Relaxed surfaces of Zn8Li16Al16Se37S2 (P1)

Miller indices refer to the conventional cell with roughly a = 12.9 Å, b = 12.8 Å, c = 10.9 Å, alpha = 90.6°, beta = 90.3°, gamma = 90.6°. A slab's termination, or an adsorbate's site, needn't be the most stable one. Unless it was free, the lattice is the bulk crystal's, which may come from another functional.

A (010) slab (16 Al, 16 Li, 2 S, 37 Se and 8 Zn atoms), relaxed in r2SCAN+rVV10 with the first 28 atoms held:
79
Lattice="10.9231 0 0 0.082 12.8662 0 0 0 26.7051" pbc="T T F"
Zn 5.53 1.314 11.396
Al 0.116 1.422 11.367
Al 8.391 7.802 11.441
Li 2.841 7.862 11.48
Se 4.141 12.317 11.943
Se 6.98 5.947 12.002
Se 1.557 5.827 12.218
Se 9.793 12.468 12.176
Li 8.364 3.956 12.666
Zn 5.567 10.428 12.677
Al 2.911 3.949 12.822
Li 10.964 10.306 12.758
Se 1.512 2.064 13.212
S 9.698 8.285 13.24
Se 6.894 1.987 13.397
Se 4.191 8.57 13.395
Li 2.779 0.076 13.997
Al 8.261 0.08 14.018
Li 5.472 6.5 13.999
Al 0.091 6.573 13.969
Se 7.031 11.074 14.488
S 4.286 4.423 14.571
Se 9.631 4.749 14.666
Se 1.451 11.004 14.728
Li 8.359 9.061 15.142
Li 0.052 2.691 15.167
Al 2.836 9.111 15.237
Al 5.538 2.661 15.295
Se 1.48 8.583 6.985
Se 1.166 4.698 7.927
Li 9.397 5.535 7.862
Se 9.54 11.026 7.93
Zn 9.944 0.554 7.966
Al 2.23 6.697 8.032
Se 7.113 4.401 8.098
Se 4.04 10.827 8.173
Zn 8.697 2.52 8.554
Al 10.976 9.35 8.739
Zn 5.72 12.242 8.761
Li 2.516 2.951 9.045
Se 1.374 0.699 9.408
Se 4.262 6.883 9.362
Zn 5.183 9.071 9.388
Se 9.741 7.392 9.532
Se 7.069 0.813 9.67
Al 5.946 5.073 10.017
Li 8.547 11.617 10.146
Al 2.73 11.668 10.113
Li 0.173 5.239 10.233
Se 9.715 3.241 10.732
Se 1.41 9.81 10.707
Se 4.289 3.417 10.831
Se 6.991 9.689 10.803
Se 1.442 7.22 15.812
Se 9.639 0.687 15.909
Se 4.186 0.835 15.953
Se 6.86 7.151 15.998
Li 3.137 5.386 16.523
Li 5.567 11.607 16.463
Al 8.277 5.361 16.578
Al 0.266 11.69 16.678
Se 1.705 3.302 16.875
Se 6.902 3.353 17.156
Se 4.116 9.676 17.181
Se 9.778 9.817 17.235
Zn 7.796 1.095 17.401
Al 2.806 1.454 17.936
Li 0.055 7.7 17.88
Al 5.412 7.76 17.928
Zn 0.165 4.414 18.059
Al 7.872 10.246 18.522
Se 1.435 12.503 18.511
Se 9.413 5.802 18.649
Se 4.037 6.078 18.682
Se 6.861 12.322 18.714
Li 5.016 3.88 19.133
Li 4.108 12.087 19.324
Se 6.868 8.562 19.671
Se 4.054 1.722 19.82

A (010) slab (16 Al, 16 Li, 2 S, 37 Se and 8 Zn atoms), relaxed in r2SCAN+rVV10 with the first 28 atoms held:
79
Lattice="10.9231 0 0 0.082 12.8662 0 0 0 26.7439" pbc="T T F"
Li 8.516 3.804 11.43
Zn 5.718 10.277 11.441
Li 0.192 10.154 11.523
Al 3.062 3.797 11.587
Se 1.664 1.912 11.976
S 9.849 8.133 12.005
Se 7.046 1.835 12.161
Se 4.342 8.418 12.16
Al 0.242 6.421 12.734
Li 5.624 6.349 12.763
Li 3.012 12.79 12.761
Al 8.495 12.794 12.782
S 4.437 4.272 13.336
Se 7.183 10.922 13.253
Se 9.782 4.597 13.43
Se 1.603 10.852 13.493
Li 0.203 2.54 13.931
Li 8.511 8.91 13.906
Al 2.987 8.959 14.002
Al 5.69 2.509 14.06
Se 1.586 7.097 14.587
Se 9.743 0.579 14.696
Se 4.32 0.679 14.699
Se 7.046 6.982 14.765
Li 3.053 5.097 15.166
Li 5.829 11.555 15.225
Al 8.423 5.101 15.336
Al 0.256 11.565 15.32
Se 6.925 4.623 6.893
Se 4.17 10.747 6.979
Li 4.724 0.298 7.05
Zn 7.898 2.807 8.049
Se 6.883 0.68 8.14
Se 3.906 6.945 8.123
Se 1.597 0.513 8.182
Zn 5.214 9.055 8.223
Se 10.317 6.976 8.32
Al 5.683 5.089 8.746
Li 0.315 4.775 8.859
Al 2.939 11.494 8.853
Li 8.363 11.694 9.018
Al 1.623 7.571 9.063
Se 9.83 3.003 9.472
Se 7.235 9.425 9.485
Se 1.384 9.814 9.468
Se 4.262 3.305 9.575
Al 0.331 1.189 10.057
Zn 5.649 1.209 10.129
Al 8.695 7.542 10.094
Se 7.011 5.837 10.644
Li 4.101 6.714 10.565
Se 4.34 12.141 10.733
Se 1.693 5.715 10.927
Se 9.914 12.292 10.92
Se 1.615 3.162 15.826
Se 7.096 3.154 15.921
Se 4.328 9.564 15.934
Se 9.806 9.742 15.991
Al 2.875 1.327 16.555
Li 0.141 7.616 16.584
Al 5.815 7.807 16.686
Zn 8.878 1.545 16.924
Se 7.314 12.268 16.964
Se 1.566 12.324 17.192
Se 9.598 5.548 17.312
Se 4.371 5.96 17.379
Zn 0.414 3.96 17.723
Li 2.519 9.973 17.717
Li 5.375 3.743 17.808
Al 8.522 10.427 17.959
Zn 5.56 0.352 18.106
Zn 10.196 0.288 18.451
Se 7.135 8.563 18.537
Se 3.956 1.818 18.661
Al 2.392 6.222 18.712
Se 1.228 8.18 18.811
Li 9.553 7.477 19.027
Se 1.62 4.319 19.727
Se 9.769 11.234 19.739

A (100) slab (16 Al, 16 Li, 2 S, 37 Se and 8 Zn atoms), relaxed in r2SCAN+rVV10 with the first 35 atoms held:
79
Lattice="10.9231 0 0 -0.1515 12.7483 0 0 0 28.1175" pbc="T T F"
Se 6.967 3.459 11.437
Se 4.113 9.733 11.447
Al 0.122 1.47 11.98
Zn 5.584 1.541 11.988
Li 8.277 7.758 12.116
Al 2.754 7.854 12.068
Se 4.108 6.005 12.587
Se 6.793 12.277 12.58
Se 1.308 12.386 12.722
S 9.616 5.847 12.87
Al 8.309 4.042 13.331
Li 2.759 4.082 13.272
Al 5.431 10.394 13.307
Li -0.094 10.408 13.396
Se 9.689 2.16 13.824
Se 1.353 8.417 13.937
Se 4.195 2.095 13.982
Se 6.812 8.594 14.054
Al 2.841 0.18 14.591
Li 8.298 0.257 14.629
Al 0.008 6.556 14.591
Li 5.39 6.584 14.664
Se 4.069 11.054 15.136
Se 6.898 4.581 15.193
Se 1.475 4.795 15.316
Se 9.446 11.048 15.389
Li 0.155 2.706 15.833
Al 5.599 2.704 15.859
Li 2.819 8.973 15.944
Al 8.19 9.142 15.941
Se 9.549 7.23 16.423
Se 1.55 0.766 16.468
Se 6.846 0.846 16.556
S 4.204 7.132 16.747
Zn 0.322 11.435 16.864
Se 9.812 8.288 7.488
Se 9.417 4.334 8.503
Al 8.752 6.439 8.558
Se 1.637 10.828 8.562
Se 6.829 11.238 8.635
Se 4.459 4.535 8.686
Li 6.988 3.544 8.884
Zn 8.165 9.343 8.898
Al 0.373 8.984 9.307
Li 5.354 9.306 9.379
Zn 0.006 11.888 9.745
Se 6.97 7.275 9.849
Se 4.454 0.841 9.939
Al 3.398 2.865 9.871
Se 9.614 0.917 10.073
Se 1.483 7.143 10.146
Al 7.989 11.792 10.596
Li 10.748 5.191 10.701
Li 2.837 11.753 10.747
Zn 5.416 5.287 10.768
Se 9.63 9.929 11.041
Se 1.453 3.296 11.144
Li 5.339 11.675 17.108
Al 2.908 5.338 17.181
Li 8.171 5.268 17.461
Se 4.18 3.369 17.64
Se 6.782 9.533 17.816
Se 9.777 3.387 17.864
Se 1.469 9.722 18.055
Li 0.195 7.579 18.422
Al 5.515 7.615 18.561
Li 2.981 1.293 18.653
Zn 8.12 1.69 18.744
Zn 6.446 3.332 19.223
Se 1.691 5.705 19.194
Al 0.672 3.491 19.298
Al 3.371 10.169 19.347
Zn 6.914 11.642 19.351
Se 6.667 5.831 19.522
Se 4.517 12.168 19.464
Se 9.032 12.444 19.508
Li 4.048 5.73 20.378
Se 4.291 8.392 20.475
Se 1.677 2.012 20.597

A (11-1) slab (32 Al, 32 Li, 4 S, 74 Se and 16 Zn atoms), relaxed in r2SCAN+rVV10 with the first 68 atoms held:
158
Lattice="16.6897 0 0 6.88 15.3536 0 0 0 28.4409" pbc="T T F"
Li 22.773 13.595 11.327
Se 13.181 5.132 11.382
Se 8.48 12.706 11.443
Al 19.113 12.141 11.574
Se 9.446 3.817 11.688
Zn 6.733 4.044 11.75
Zn 4.382 3.291 11.841
Se 21.402 11.498 11.785
Al 15.5 10.877 11.942
S 17.722 10.4 12.054
Al 16.726 1.899 12.226
Zn 11.831 9.497 12.284
Se 14.189 8.936 12.432
Se 2.401 1.393 12.497
Al 13.153 0.565 12.592
Li 8.068 8.262 12.601
S 15.38 0.14 12.771
Se 10.439 7.549 12.762
Al 4.454 6.93 12.941
Se 18.714 13.98 13.069
Li 16.267 14.598 13.072
Se 6.738 6.209 13.195
Al 17.484 5.644 13.275
Li 12.602 13.294 13.274
Se 3.121 4.996 13.431
Zn 13.73 4.364 13.627
Se 14.952 12.529 13.574
Al 8.855 11.973 13.669
Se 16.145 3.681 13.769
Se 11.172 11.269 13.92
Li 10.097 3.041 14.021
Al 5.186 10.714 14.006
Se 12.529 2.241 14.234
Li 18.189 9.391 14.218
Se 7.499 10.099 14.199
Se 3.921 8.717 14.42
Al 2.799 0.419 14.675
Se 8.805 1.042 14.667
Li 14.648 8.108 14.749
Se 11.946 15.162 14.749
Zn 6.522 1.658 14.887
Zn 10.87 6.743 15.049
Se 17.009 7.281 14.954
Li 22.608 14.436 14.964
Se 8.371 13.809 15.119
Se 13.222 6.141 15.179
Li 18.998 13.054 15.392
Al 7.218 5.444 15.457
Se 9.48 4.858 15.553
Se 21.339 12.365 15.589
Li 3.447 4.183 15.792
Al 15.301 11.792 15.822
Se 5.831 3.61 15.979
Se 17.562 11.081 16.005
Li 16.553 2.886 16.172
Al 11.608 10.464 16.173
Se 2.215 2.062 16.316
Se 13.917 9.899 16.387
Al 12.899 1.537 16.543
Li 7.978 9.294 16.555
Se 15.171 0.86 16.723
Se 10.36 8.518 16.653
Al 9.191 0.214 16.835
Li 4.29 7.923 16.767
Se 6.673 7.203 17.003
Se 18.407 14.947 16.998
Zn 13.748 4.966 17.139
Li 12.349 14.294 17.068
Li 9.758 13.641 7.318
Se 6.568 5.997 7.6
Se 4.894 10.463 7.6
Se 8.639 11.553 7.603
Se 6.407 1.53 7.798
Li 8.022 3.626 7.824
Se 10.437 2.814 7.916
Se 17.996 9.084 8.045
Zn 6.383 12.223 8.008
Al 19.398 10.814 8.245
Se 2.607 0.39 8.422
Se 14.097 7.212 8.377
Li 15.56 9.144 8.376
Li 12.146 4.698 8.517
Zn 4.327 2.142 8.573
Li 11.974 8.24 8.671
Se 22.433 14.391 8.8
Al 0.419 0.734 9.028
Li 20.01 15.119 8.965
Se 10.276 6.49 9.117
Se 18.833 12.88 9.287
Al 7.919 6.71 9.392
Li 16.461 13.623 9.377
Se 3.546 4.094 9.558
Se 15.01 11.548 9.647
Li 17.814 4.754 9.724
Al 5.514 5.562 9.741
Zn 6.967 0.496 9.793
Al 8.932 10.924 9.852
Se 16.325 2.673 9.991
Li 5.269 9.62 10.041
Se 11.324 10.353 9.991
Al 10.38 2.138 10.109
Al 12.823 12.15 10.13
Se 7.647 8.987 10.299
Se 12.69 1.575 10.533
Li 18.411 8.429 10.473
Se 4.179 7.457 10.646
Zn 14.55 7.05 10.696
Se 9.06 0.214 10.759
Se 12.239 14.227 10.826
Li 9.807 14.809 10.874
Se 16.93 6.531 11.174
Al 10.88 5.723 11.304
Al 17.312 6.606 17.249
Se 14.768 13.583 17.327
Se 2.899 5.95 17.46
Li 8.692 13.162 17.561
Se 11.051 12.202 17.675
Li 9.892 4.067 17.885
Se 15.972 4.768 17.872
Zn 21.619 11.812 17.939
Se 12.284 3.303 18.003
Se 7.311 11.163 18.141
Se 20.294 9.778 18.312
Al 17.989 10.43 18.302
Li 6.187 2.872 18.366
Se 8.563 1.854 18.462
Al 2.476 1.396 18.601
Se 4.836 0.717 18.713
Zn 14.661 9.555 18.692
Se 16.741 8.406 18.838
Zn 10.044 7.753 18.906
Al 15.547 0.202 19.046
S 8.012 14.972 18.962
Al 6.967 6.315 19.236
Zn 18.853 13.993 19.401
Se 21.244 13.521 19.57
Al 3.424 5.135 19.71
Se 9.233 5.729 19.689
S 5.644 4.637 19.812
Li 15.127 12.584 19.813
Al 7.736 9.758 19.857
Al 11.433 11.353 19.876
Se 17.533 12.026 19.922
Li 16.514 3.557 20.032
Li 12.874 2.107 20.185
Se 2.272 3.072 20.223
Zn 3.926 8.312 20.155
Al 9.193 0.538 20.283
Se 13.591 10.609 20.461
Al 12.328 14.712 20.47
Se 9.972 9.531 20.61
Se 15.191 1.661 20.777
Se 6.357 8.155 20.799
Se 11.297 0.336 21.082
Li 8.622 14.358 21.099
Se 19.394 6.717 21.271
Se 10.865 13.161 21.413
Se 14.45 14.599 21.405

A (1-11) slab (32 Al, 32 Li, 4 S, 74 Se and 16 Zn atoms), relaxed in r2SCAN+rVV10 with the first 71 atoms held:
158
Lattice="16.6897 0 0 -7.2196 15.3143 0 0 0 28.9218" pbc="T T F"
Se 9.93 1.193 11.311
Se 7.239 4.07 11.448
Li -1.498 6.563 11.352
Al 3.215 14.23 11.378
Se -4.789 11.83 11.588
Zn 7.595 1.687 11.697
Li -4.367 9.401 11.768
Se 4.615 7.03 11.895
Se 9.158 14.533 11.861
Li 4.898 4.531 11.997
Al 9.638 12.157 12.085
Se 13.675 2.088 12.178
Zn -0.522 10.426 12.334
Se 1.715 9.712 12.36
Al 6.874 15.059 12.416
Li 2.167 7.279 12.461
Se 10.961 5.088 12.576
Se -1.047 12.695 12.608
Se 3.389 0.161 12.908
Li 11.268 2.56 12.918
Li 8.508 5.486 13.084
Zn -3.399 13.059 13.104
S 8.161 7.92 13.155
Se 0.665 3.052 13.274
Se 5.311 10.552 13.399
Li 1.018 0.599 13.492
Al 5.933 8.256 13.47
Se 2.739 13.365 13.557
Se -2.154 5.977 13.659
Li 14.939 3.507 13.813
Al 2.995 11.002 13.844
Se 7.139 1.028 14.039
Al 12.269 6.295 14.186
Se 11.871 8.681 14.188
Li 0.378 13.889 14.228
Se 9.094 11.462 14.321
Se 4.308 3.837 14.38
Zn 4.781 1.392 14.491
Al 9.506 9.134 14.539
Se 6.341 14.438 14.65
Se 1.585 6.556 14.753
Al 1.971 4.239 14.881
Li 6.71 11.971 14.883
S 10.672 1.97 15.222
Li 3.92 14.897 15.183
Se 7.951 4.605 15.424
Zn -0.698 6.607 15.405
Se -3.909 12.318 15.379
Al 8.451 2.267 15.612
Se 5.309 7.441 15.671
Zn -2.837 10.054 15.653
Se -6.77 15.203 15.821
Al 5.679 5.045 15.969
Li 10.398 12.724 16.048
Se 14.352 2.664 16.114
Se 2.227 10.408 16.071
Al 14.826 0.316 16.304
Li 2.877 7.961 16.314
Zn -0.487 10.444 16.304
Se 11.686 5.467 16.356
Se -0.352 13.124 16.532
Al 12.063 3.119 16.615
Se 4.122 0.621 16.776
Se 8.925 8.453 16.796
Li 9.333 5.934 17.05
Al -2.661 13.55 16.96
Se 1.43 3.469 17.077
Se 5.962 11.224 17.147
Al 1.805 1.137 17.317
Zn 6.511 8.86 17.361
Se 3.292 13.955 17.455
Se 0.555 5.391 7.045
Se -2.298 8.288 7.264
Se -4.84 10.866 7.69
Zn -1.404 6.181 7.993
Se 12.95 1.747 8.148
Li 2.83 4.186 8.107
S 3.814 6.339 8.286
Se 1.319 9.185 8.308
Al 1.667 6.866 8.54
Se -1.335 12.072 8.458
Se 10.151 4.563 8.703
Al -0.873 9.799 8.7
Se 7.366 7.237 8.944
Al -3.829 9.077 8.857
Se -4.504 14.956 8.98
Li 10.538 2.15 9.113
Se 4.857 9.953 9.06
Zn 10.187 10.941 9.199
Li -3.663 12.557 9.239
Zn 5.453 15.189 9.337
Se -0.135 2.48 9.449
Al 5.042 7.73 9.562
Al 8.113 5.21 9.664
Se 2.141 13.126 9.657
Se 13.834 5.113 9.75
Al 14.225 2.739 9.935
Li 2.619 10.601 9.931
Zn 0.76 0.325 9.979
Se 6.278 0.459 10.072
Se 11.132 7.983 10.066
Zn -0.249 13.336 10.246
Al 11.53 5.646 10.308
Se 3.465 3.159 10.414
Se 8.313 11.035 10.489
Al 4.001 0.781 10.621
Se 0.865 6.065 10.763
Li 8.584 8.503 10.769
Se -1.988 9.052 10.807
Li 5.788 10.951 10.948
Al 1.249 3.742 11.045
Se 5.576 13.627 10.996
Se -1.332 6.431 17.665
Al 3.575 11.634 17.714
Se 7.873 1.438 17.767
Li -1.047 3.948 17.857
Se -4.035 9.323 17.878
Li 12.97 6.772 18.143
Al 1.003 14.374 18.149
Se 5.127 4.411 18.167
Zn 7.542 12.633 18.167
Al 10.36 9.678 18.375
Se 9.774 11.983 18.465
Se 7.029 14.898 18.503
Li 5.559 1.911 18.572
Se 2.238 7.235 18.59
Li 2.771 4.858 18.784
Se 11.699 2.535 18.888
Se -0.453 10.078 18.862
Li 11.811 0.07 18.976
Al -0.014 7.748 19.133
Zn 6.582 5.915 19.23
Se -3.062 12.918 19.2
Li 9.302 2.62 19.41
Se 8.789 5.143 19.519
Zn 3.631 8.812 19.542
Se 1.336 0.536 19.61
Se 5.972 8.152 19.643
Al -2.752 10.537 19.621
Li 15.634 1.181 19.87
Li -5.348 13.338 19.854
Se 3.403 11.073 19.999
S -1.55 3.423 20.181
Al 10.329 6.684 20.298
Li 0.954 11.663 20.307
Se 0.815 14.107 20.42
Li 7.596 9.698 20.522
Al 2.869 2.022 20.648
Se 12.476 6.007 20.554
Se 9.904 8.947 20.618
Li -1.596 14.425 20.634
Al -0.03 4.799 20.844
Se 5.008 1.518 21.016
Al 12.727 3.404 21.114
Se 2.204 4.186 21.245
Se -0.382 7.027 21.398
Li -2.844 7.851 21.647
Se -3.163 10.239 21.808
